Relaxed structures: amorphous Si65Ta29Y6 oxynitride with 6% N

A learned potential made each cell by melting and quenching, and set its density. DFT then relaxed only the atoms.

A cell of the glass (N3O50Si17Ta7Y2), relaxed in r2SCAN:
79
Lattice="10.6807 0 0 0 10.6807 0 0 0 10.6807" pbc="T T T"
O 1.397 0.146 0.048
Ta 3.132 0.516 0.738
O 9.573 0.621 0.727
O 4.109 2.167 0.704
Ta 6.023 2.765 0.864
O 0.192 3.839 1.021
O 5.542 4.657 0.994
O 7.853 7.682 1.126
Si 3.459 7.889 1.118
O 3.706 9.462 1.265
O 7.651 3.174 1.619
Ta 1.439 5.462 1.69
O 10.194 6.589 1.699
O 2.074 7.273 1.734
O 4.675 7.184 1.948
O 5.998 1.247 2.118
Y 9.573 2.246 2.092
O 3.115 4.951 2.385
O 2.488 0.843 2.515
Ta 4.947 5.385 2.566
Y 7.469 8.254 3.235
O 0.449 4.964 3.321
Si 10.149 6.239 3.319
Si 6.388 0.703 3.563
O 0.215 1.63 3.573
O 5.146 3.791 3.599
O 6.188 9.806 3.611
Si 1.456 0.66 3.765
O 7.979 1.051 3.946
O 8.663 6.041 3.919
O 6.264 6.324 3.892
O 1.015 9.781 3.858
O 0.175 7.375 4.156
N 9.079 9.316 4.653
Si 0.034 8.864 4.766
O 5.53 1.394 4.852
Si 7.41 5.674 4.928
Si 8.586 0.134 5.248
O 2.221 0.939 5.178
O 7.137 4.147 5.233
Ta 5.206 3.563 5.512
O 3.368 3.168 5.753
O 4.808 5.325 6.088
O 9.662 0.927 6.16
O 0.717 8.669 6.249
O 7.281 0.057 6.267
Si 2.275 2.104 6.28
O 7.642 6.502 6.312
Si 5.928 0.899 6.435
O 3.211 7.459 6.494
O 0.83 2.744 6.618
N 5.93 2.487 7.074
O 4.839 10.635 7.13
Si 4.248 6.403 7.171
Si 1.947 8.266 7.193
O 2.777 1.493 7.697
Ta 10.156 1.955 7.723
O 5.586 7.083 7.799
O 8.453 2.714 7.903
Si 7.07 6.412 7.864
O 2.539 9.591 7.856
Si 3.548 0.127 8.113
Si 6.947 3.201 8.251
O 6.907 4.829 8.256
O 3.453 5.621 8.352
O 1.446 7.296 8.417
O 10.328 0.448 8.839
O 7.976 7.219 8.957
O 0.073 3.229 9.106
Si 2.451 6.416 9.364
O 3.944 0.182 9.653
O 6.536 2.637 9.732
O 9.604 5.498 10.026
Si 0.139 4.415 10.16
O 3.407 7.408 10.247
O 10.119 8.898 10.326
N 1.569 5.367 10.359
Si 10.501 10.534 10.37
Ta 9.099 7.299 10.546

A cell of the glass (N3O51Si17Ta8Y), relaxed in r2SCAN:
80
Lattice="10.7085 0 0 0 10.7085 0 0 0 10.7085" pbc="T T T"
O 3.607 8.779 0.091
Si 3.182 1.817 0.311
N 1.701 0.849 0.522
O 9.909 5.088 0.48
O 7.224 5.242 0.524
Si 8.472 4.247 0.589
O 5.993 9.606 0.724
Si 5.978 6.235 0.789
O 4.621 5.411 1.185
Ta 0.699 5.963 1.181
N 3.865 2.718 1.571
O 2.068 4.857 1.724
O 8.5 3.556 2.029
Si 3.661 4.349 2.034
O 6.338 7.277 1.972
Si 1.628 0.462 2.198
O 0.916 9.689 2.389
O 0.083 7.122 2.458
Ta 6.568 9.112 2.488
O 8.471 9.031 2.622
O 5.953 0.277 2.791
O 3.131 0.494 2.766
O 0.618 1.535 2.921
Ta 4.779 1.65 3.217
O 6.355 2.841 3.426
Ta 10.207 8.899 3.374
Si 7.905 3.285 3.522
N 3.772 4.354 3.717
O 8.889 2.111 4.071
O 5.772 8.739 4.094
Si 10.319 1.394 4.184
O 9.998 10.522 4.302
O 8.146 4.571 4.492
O 4.421 1.334 4.977
O 10.392 8.107 5.044
O 5.368 6.321 5.105
Ta 4.009 5.171 5.361
O 7.931 7.067 5.424
O 0.415 1.897 5.489
Ta 6.331 7.918 5.825
O 10.467 4.424 5.935
O 2.729 6.414 6.047
Ta 8.84 5.431 6.098
O 6.781 9.657 6.31
O 4.086 8.709 6.391
Y 5.032 0.062 6.595
Si 0.175 3.019 6.622
Si 10.497 8.202 6.694
O 4.629 4.106 6.799
O 6.418 2.012 6.934
Si 2.845 7.799 6.912
O 1.378 8.496 6.876
O 9.909 6.762 7.144
O 1.612 3.218 7.389
O 7.975 4.439 7.354
O 9.702 9.43 7.432
O 9.703 2.529 7.61
Si 5.247 2.901 7.646
O 6.336 7.354 7.671
O 3.938 1.844 7.771
Ta 7.901 2.587 8.344
Si 2.431 2.227 8.359
O 8.019 0.681 8.548
O 3.072 7.472 8.51
O 1.55 0.888 8.559
Si 8.925 10.043 8.741
O 6.069 3.246 8.981
Si 6.449 8.186 9.038
O 5.382 9.495 8.965
O 7.933 8.846 9.29
O 1.41 9.264 9.596
O 2.784 2.859 9.801
O 10.047 10.596 9.822
Si 0.96 0.082 9.863
Si 2.472 8.111 9.858
O 8.468 3.195 10.064
O 5.898 7.145 10.151
O 4.256 0.692 10.443
Si 4.765 9.875 10.45
O 1.621 6.95 10.636

A cell of the glass (N3O50Si17Ta7Y2), relaxed in r2SCAN:
79
Lattice="10.6807 0 0 0 10.6807 0 0 0 10.6807" pbc="T T T"
O 4.83 5.647 0.595
O 2.218 1.143 0.842
O 2.129 5.761 0.787
Si 5.83 6.958 0.905
O 9.435 10.494 0.936
O 4.776 8.125 1.226
O 8.688 7.88 1.325
Ta 7.207 3.279 1.377
O 8.125 4.728 2.038
O 8.063 1.771 2.085
Si 9.384 0.819 2.227
O 0.038 1.689 2.181
Si 1.639 1.804 2.193
O 6.595 6.716 2.312
O 1.832 3.403 2.366
O 5.569 3.413 2.469
Ta 1.728 5.33 2.523
O 10.473 5.669 2.77
Ta 8.725 6.57 2.761
O 1.848 7.352 3.077
Y 4.232 7.58 3.216
N 3.516 5.35 3.28
O 2.381 0.982 3.393
O 9.378 0.093 3.646
Si 4.665 4.162 3.609
N 9.883 8.083 3.874
O 7.349 9.16 3.997
Si 0.859 8.018 4.201
O 4.128 9.614 4.219
O 7.961 6.216 4.45
Si 8.892 9.387 4.352
Si 2.766 10.457 4.411
O 1.459 9.528 4.492
O 3.801 3.063 4.569
O 5.791 4.667 4.642
Si 6.518 5.997 5.146
O 5.52 7.275 5.059
O 1.291 7.169 5.558
Y 6.068 9.332 5.651
O 3.091 0.546 5.865
O 8.783 9.713 5.995
Ta 3.262 2.361 6.179
O 6.865 5.697 6.672
O 1.577 2.748 6.942
O 10.393 0.862 6.973
Si 1.268 7.727 7.072
O 0.273 8.967 7.143
Si 9.783 10.053 7.248
O 4.633 2.75 7.321
O 2.708 8.327 7.54
O 6.303 10.479 7.496
Si 0.425 1.985 7.88
O 6.821 8.008 7.861
O 0.792 6.514 8.041
O 10.017 3.041 8.397
Ta 7.04 6.124 8.479
Si 6.291 9.382 8.648
N 8.866 5.555 8.659
O 9.193 9.949 8.737
O 5.909 4.654 8.848
O 4.766 9.074 9.038
O 1.148 1.287 9.133
Si 3.268 8.585 9.056
Si 10.344 6.322 9.186
Ta 4.763 3.145 9.277
O 3.721 1.492 9.432
Si 9.425 4.1 9.466
O 3.23 7.077 9.643
O 3.346 4.325 9.672
O 2.433 9.774 9.805
O 10.098 7.747 9.868
Si 2.41 0.72 9.979
O 0.002 4.981 10.103
O 7.072 9.558 10.084
O 6.773 6.911 10.26
O 8.379 3.42 10.453
Si 3.422 5.742 10.5
Ta 8.852 9.099 10.515
O 5.899 2.695 10.652

A cell of the glass (N3O51Si17Ta8Y), relaxed in r2SCAN:
80
Lattice="10.7085 0 0 0 10.7085 0 0 0 10.7085" pbc="T T T"
O 0.274 6.645 0.125
Si 2.776 0.452 0.648
O 10.226 2.366 0.669
O 7.616 4.308 0.721
O 8.12 6.85 0.698
Ta 8.019 8.766 0.782
O 2.56 5.709 1.107
O 1.247 0.298 1.203
Si 4.121 5.373 1.238
O 4.209 3.745 1.304
O 7.864 1.399 1.449
Si 8.293 5.494 1.592
Si 0.472 1.639 1.748
O 3.684 1.137 1.839
O 1.641 2.781 1.823
Ta 0.862 6.167 1.861
Si 3.254 2.701 2.106
O 9.819 5.311 2.101
O 8.913 9.675 2.06
O 6.515 8.249 2.245
O 4.755 6.134 2.534
O 1.022 7.807 2.553
O 7.348 5.736 2.897
Si 6.157 6.81 2.992
Ta 8.219 0.596 3.096
O 10.324 1.157 3.059
O 6.35 0.097 3.183
O 3.212 3.238 3.626
O 1.705 5.569 3.686
O 0.502 3.355 4.207
Si 1.958 4.08 4.298
Ta 6.103 9.337 4.342
O 8.374 1.914 4.384
O 5.991 7.417 4.501
O 3.993 9.451 4.512
O 8.104 9.617 4.514
Y 1.855 7.878 4.617
Ta 10.232 2.007 5.199
O 10.664 8.612 5.153
O 3.837 1.227 5.721
Si 9.363 9.385 5.653
O 9.725 0.231 5.949
O 1.295 1.51 5.86
N 2.558 3.946 5.892
Si 4.142 10.358 5.901
O 5.781 10.156 6.021
Si 2.678 2.26 6.263
O 2.311 6.661 6.27
O 9.774 3.253 6.497
O 8.49 5.65 6.627
O 8.543 8.484 6.75
Si 2.396 5.247 7.002
O 3.332 9.599 7.066
Si 8.24 7.058 7.478
Ta 9.781 4.756 7.773
O 0.967 4.979 7.823
O 2.891 2.301 7.861
O 3.75 5.267 7.969
O 6.684 7.101 8.024
N 9.483 6.647 8.577
O 1.69 0.022 8.659
Ta 5.165 6.17 8.819
Si 1.938 1.581 8.914
O 0.493 2.299 8.93
O 4.121 7.806 8.92
O 1.112 8.127 8.948
Ta 2.701 9.095 8.853
O 6.4 4.654 8.999
N 8.974 3.669 9.238
Si 10.418 7.558 9.637
O 8.924 0.978 9.712
Si 9.86 2.307 9.807
Si 7.364 3.763 9.912
O 6.711 2.25 10.024
O 9.476 8.757 10.245
O 2.764 1.683 10.29
Si 7.552 0.989 10.596
O 3.235 9.795 10.6
O 6.99 10.162 10.622
O 4.936 5.968 10.684

A cell of the glass (N4O51Si17Ta8Y2), relaxed in r2SCAN:
82
Lattice="10.8092 0 0 0 10.8092 0 0 0 10.8092" pbc="T T T"
O 7.168 3.416 0.124
Ta 2.88 8.036 0.157
O 2.649 6.199 0.349
O 7.433 6.196 0.379
O 7.875 0.812 0.544
Si 0.915 10.532 0.573
O 8.132 8.91 0.824
O 1.375 8.97 0.771
Si 1.624 5.156 1.056
O 10.213 10.637 1.078
O 4.197 8.663 1.161
O 2.01 0.696 1.276
Si 8.62 10.403 1.321
Si 7.668 7.472 1.409
O 0.348 5.919 1.734
O 2.409 4.408 2.217
O 6.369 7.514 2.371
O 4.007 2.116 2.544
O 8.754 6.863 2.482
Si 2.797 1.028 2.659
O 5.718 4.269 2.782
O 8.332 10.464 2.893
O 3.117 6.752 3.315
Y 4.574 8.466 3.447
O 3.367 10.452 3.379
Si 4.705 3.267 3.478
Ta 10.341 6.143 3.462
Si 2.587 5.286 3.61
Y 6.905 5.782 3.665
O 1.748 1.362 3.832
O 8.443 1.839 4.229
N 9.067 4.853 4.192
O 1.091 5.362 4.27
O 3.527 4.138 4.358
O 10.542 7.794 4.356
O 6.12 9.987 4.439
Ta 7.708 10.766 4.701
O 5.378 2.671 4.841
O 5.322 6.83 4.787
Ta 2.402 0.031 5.162
Ta 9.122 3.236 5.184
O 0.561 10.218 5.21
Si 10.394 8.986 5.454
O 8.839 9.442 5.457
O 3.53 9.191 5.618
O 0.045 3.018 5.856
N 3.255 1.382 6.077
Ta 4.143 3.063 6.322
Si 5.378 6.351 6.315
O 7.429 0.857 6.434
O 7.001 6.048 6.352
N 7.895 3.495 6.708
O 4.688 4.978 6.698
O 10.799 8.345 6.892
O 2.404 3.705 7.015
Si 0.946 3.09 7.213
O 9.259 5.792 7.342
O 4.992 7.587 7.297
Si 7.115 2.095 7.415
Si 7.798 5.069 7.368
Ta 3.924 9.132 7.509
O 2.223 10.185 7.511
N 5.419 2.313 7.698
O 0.883 1.586 7.795
Ta 10.004 7.277 8.218
O 5.014 10.465 8.196
O 0.126 3.963 8.292
Si 1.841 0.572 8.559
Si 4.785 1.189 8.819
O 7.787 1.852 8.892
O 7.174 5.054 8.852
O 8.72 8.106 9.016
O 3.196 1.285 9.118
O 3.191 8.409 9.158
O 0.336 6.343 9.449
Si 0.02 4.742 9.672
O 1.001 10.781 9.792
O 5.591 1.345 10.216
O 9.345 4.623 10.271
Si 7.131 1.865 10.388
Si 7.748 4.834 10.364
O 1.082 4.146 10.732

A cell of the glass (N3O50Si17Ta7Y2), relaxed in r2SCAN:
79
Lattice="10.6807 0 0 0 10.6807 0 0 0 10.6807" pbc="T T T"
Si 3.633 4.562 0.084
Si 3.927 7.433 0.383
O 4.422 5.908 0.599
O 5.122 8.387 0.828
O 9.442 2.464 1.036
O 0.148 6.934 1.207
Ta 2.47 1.775 1.308
N 2.971 3.633 1.296
O 2.609 7.776 1.269
Si 9.416 6.141 1.419
O 6.906 10.121 1.43
O 1.355 0.111 1.776
O 9.807 4.724 2.069
Si 5.791 9.15 2.089
Si 1.384 7.303 2.187
Si 10.075 3.167 2.355
O 0.934 2.765 2.515
O 8.455 6.812 2.532
O 4.68 10.071 2.796
O 3.301 1.617 3.003
Si 0.739 10.163 3.114
O 1.848 6.138 3.194
O 6.376 8.114 3.19
O 0.931 8.532 3.151
O 9.818 10.505 3.333
Y 2.664 3.997 3.547
O 9.354 2.686 3.745
Si 7.313 6.884 3.692
O 6.496 5.482 3.87
Ta 3.56 10.56 4.251
O 1.629 0.05 4.355
Ta 9.035 1.008 4.593
O 7.236 0.974 4.818
O 4.032 5.381 4.793
O 3.507 8.825 4.899
Si 5.559 4.937 5.132
Y 2.351 7.061 5.176
O 7.899 7.197 5.204
O 1.44 4.5 5.341
O 5.599 3.332 5.393
O 4.434 0.827 5.562
O 9.914 0.438 6.104
O 0.693 8.462 6.067
Ta 5.982 1.666 6.445
O 6.176 5.669 6.463
Si 7.275 6.832 6.692
O 9.819 3.8 6.837
O 7.6 2.501 7.106
Ta 0.914 4.405 7.108
O 6.626 10.677 7.129
O 2.077 6.211 7.299
O 6.529 8.108 7.34
Ta 10.674 9.559 7.314
O 8.843 9.282 7.727
O 8.407 6.444 7.802
N 1.678 2.963 7.931
Si 8.847 3.051 7.923
Si 7.23 9.443 7.928
O 1.159 0.238 8.01
O 5.024 1.904 8.098
Si 0.846 1.706 8.633
O 10.677 5.589 8.749
N 9.799 1.957 8.799
O 0.621 8.336 8.772
O 8.387 4.169 9.013
Ta 1.725 6.818 9.012
Si 9.043 5.643 9.059
O 3.35 7.678 9.546
O 6.909 9.615 9.507
Si 4.955 2.058 9.725
O 4.735 3.664 9.946
O 2.381 5.239 9.917
O 6.352 1.407 10.33
O 0.858 1.527 10.36
Si 9.82 1.55 10.459
Si 7.218 0.045 10.641
O 8.836 0.282 10.629
O 3.714 1.338 10.558
O 8.797 6.16 10.587
